Relaxed crystal structures

Hf3Ti3C2N3 (Cm), relaxed in r2SCAN:
{"group": "Cm", "cell": {"a": 5.45, "b": 9.402, "c": 5.438, "beta": 109.73}, "sites": [["Hf", "2a", 0.747, 0, 0.26], ["Hf", "4b", 0.2573, 0.1717, 0.2445], ["Ti", "2a", 0.2771, 0, 0.7334], ["Ti", "4b", 0.7364, 0.1803, 0.7404], ["C", "4b", -0.0013, 0.3339, -0.0172], ["N", "2a", 0.5107, 0, 0.5082], ["N", "4b", 0.5046, 0.3319, 0.5066]]}

Hf3Ti3C2N3 (Cm), relaxed in PBEsol:
{"group": "Cm", "cell": {"a": 5.415, "b": 9.339, "c": 5.401, "beta": 109.7}, "sites": [["Hf", "2a", 0.747, 0, 0.26], ["Hf", "4b", 0.2575, 0.1717, 0.2453], ["Ti", "2a", 0.2755, 0, 0.7322], ["Ti", "4b", 0.7366, 0.1799, 0.7394], ["C", "4b", -0.0016, 0.334, -0.0183], ["N", "2a", 0.5107, 0, 0.5088], ["N", "4b", 0.5048, 0.3321, 0.5074]]}

Hf3Ti3N5 (Cm), relaxed in r2SCAN:
{"group": "Cm", "cell": {"a": 5.392, "b": 9.318, "c": 5.358, "beta": 109.73}, "sites": [["Hf", "2a", 0.747, 0, 0.26], ["Hf", "4b", 0.2505, 0.1696, 0.2501], ["Ti", "2a", 0.2674, 0, 0.7429], ["Ti", "4b", 0.7391, 0.1764, 0.7449], ["N", "4b", -0.0044, 0.3352, -0.0097], ["N", "2a", 0.5092, 0, 0.5147], ["N", "4b", 0.5012, 0.333, 0.5141]]}

Hf2TiWC4 (P2/m), relaxed in r2SCAN:
{"group": "P2/m", "cell": {"a": 5.485, "b": 3.168, "c": 5.489, "beta": 109.25}, "sites": [["W", "1a", 0, 0, 0], ["Ti", "1f", 0, 0.5, 0.5], ["Hf", "1g", 0.5, 0, 0.5], ["Hf", "1e", 0.5, 0.5, 0], ["C", "2m", 0.2363, 0, 0.7475], ["C", "2n", 0.2361, 0.5, 0.2444]]}

Hf3TiWC4 (Cm), relaxed in r2SCAN:
{"group": "Cm", "cell": {"a": 9.985, "b": 4.613, "c": 7.004, "beta": 134.91}, "sites": [["W", "2a", 0, 0, 0], ["Ti", "2a", 0.1856, 0, 0.7956], ["Hf", "2a", 0.3958, 0, 0.5932], ["Hf", "2a", 0.8043, 0, 0.1972], ["Hf", "2a", 0.6036, 0, 0.4066], ["C", "2a", 0.9096, 0, 0.6169], ["C", "2a", 0.2903, 0, 0.1904], ["C", "2a", 0.0949, 0, 0.3913], ["C", "2a", 0.7075, 0, 0.8005]]}

Hf3TiWC5 (Cm), relaxed in r2SCAN:
{"group": "Cm", "cell": {"a": 10.088, "b": 4.519, "c": 7.138, "beta": 135}, "sites": [["W", "2a", 0, 0, 0], ["Ti", "2a", 0.2042, 0, 0.8028], ["Hf", "2a", 0.406, 0, 0.608], ["Hf", "2a", 0.8019, 0, 0.2041], ["Hf", "2a", 0.6002, 0, 0.4016], ["C", "2a", 0.9079, 0, 0.6145], ["C", "2a", 0.2951, 0, 0.1917], ["C", "2a", 0.1032, 0, 0.4037], ["C", "2a", 0.7099, 0, 0.8097], ["C", "2a", 0.497, 0, 0.9994]]}

Hf4Ti2C2N3 (C2/m), relaxed in PBEsol:
{"group": "C2/m", "cell": {"a": 5.492, "b": 9.343, "c": 5.51, "beta": 110.3}, "sites": [["Hf", "8j", 0.254, 0.1728, 0.2509], ["Ti", "4i", 0.7296, 0, 0.2653], ["C", "4g", 0, 0.3407, 0], ["N", "2d", 0, 0.5, 0.5], ["N", "4h", 0, 0.1646, 0.5]]}

Hf8Ti8C7N8 (R-3m), relaxed in PBEsol:
{"group": "R-3m", "cell": {"a": 6.263, "c": 30.38}, "sites": [["Hf", "6c", 0, 0, 0.1219], ["Hf", "18h", 0.4995, 0.5005, 0.123], ["Ti", "6c", 0, 0, 0.3716], ["Ti", "18h", 0.8252, 0.1748, 0.0403], ["C", "9e", 0.5, 0, 0], ["C", "3b", 0, 0, 0.5], ["C", "9d", 0.5, 0, 0.5], ["N", "6c", 0, 0, 0.2547], ["N", "18h", 0.1654, 0.8346, 0.0793]]}

Hf6Ti3C2N6 (P-31m), relaxed in r2SCAN:
{"group": "P-31m", "cell": {"a": 5.472, "c": 7.723}, "sites": [["Hf", "6k", 0.3454, 0, 0.1763], ["Ti", "1b", 0, 0, 0.5], ["Ti", "2d", "1/3", "2/3", 0.5], ["C", "2c", "1/3", "2/3", 0], ["N", "6k", 0.6659, 0, 0.3451]]}

Hf6Ti6CuC4N6 (Pm), relaxed in r2SCAN:
{"group": "Pm", "cell": {"a": 5.52, "b": 9.579, "c": 5.484, "beta": 109.93}, "sites": [["Hf", "1a", 0.742, 0, 0.265], ["Hf", "1b", 0.2386, 0.5, 0.2495], ["Hf", "2c", 0.2585, 0.1775, 0.2416], ["Hf", "2c", 0.7541, 0.3289, 0.2366], ["Ti", "1a", 0.2891, 0, 0.7255], ["Ti", "1b", 0.7747, 0.5, 0.7228], ["Ti", "2c", 0.7249, 0.1931, 0.7301], ["Ti", "2c", 0.2283, 0.321, 0.7309], ["C", "2c", 0.9925, 0.3374, 0.9743], ["C", "2c", 0.4962, 0.1691, 0.9762], ["N", "1a", 0.4973, 0, 0.4914], ["N", "1b", 0.0056, 0.5, 0.4982], ["N", "2c", 0.4982, 0.3382, 0.4956], ["N", "2c", 0.0009, 0.174, 0.4929], ["Cu", "1a", 0.9734, 0, 0.9338]]}

Hf3Ti3C2N3 (P21/m), relaxed in r2SCAN:
{"group": "P2_1/m", "cell": {"a": 5.434, "b": 9.411, "c": 5.426, "beta": 109.66}, "sites": [["Hf", "2e", 0.0163, 0.75, 0.7435], ["Hf", "4f", 0.0081, 0.9216, 0.2509], ["Ti", "2e", 0.4903, 0.75, 0.2761], ["Ti", "4f", 0.4907, 0.9293, 0.7443], ["N", "4f", 0.7354, 0.0825, 0.9962], ["N", "2e", 0.264, 0.75, 0.509], ["C", "4f", 0.2598, 0.0834, 0.5018]]}

Hf3Ti3C2N3 (P1), relaxed in r2SCAN:
{"group": "P1", "cell": {"a": 5.387, "b": 5.418, "c": 5.447, "alpha": 60.44, "beta": 80.74, "gamma": 71.26}, "sites": [["Hf", "1a", 0, 0, 0], ["Hf", "1a", 0.014, 0.3397, 0.3458], ["Hf", "1a", 0.52, 0.5182, 1.0002], ["Ti", "1a", 0.0039, 0.697, 0.6439], ["Ti", "1a", 0.5174, 0.8133, 0.3619], ["Ti", "1a", 0.5203, 0.1703, 0.6472], ["C", "1a", 0.7569, 0.0819, 0.3424], ["C", "1a", 0.7585, 0.4285, 0.6621], ["N", "1a", 0.265, 0.5911, 0.3435], ["N", "1a", 0.2654, 0.9219, 0.6636], ["N", "1a", 0.7569, 0.763, 0.9972]]}
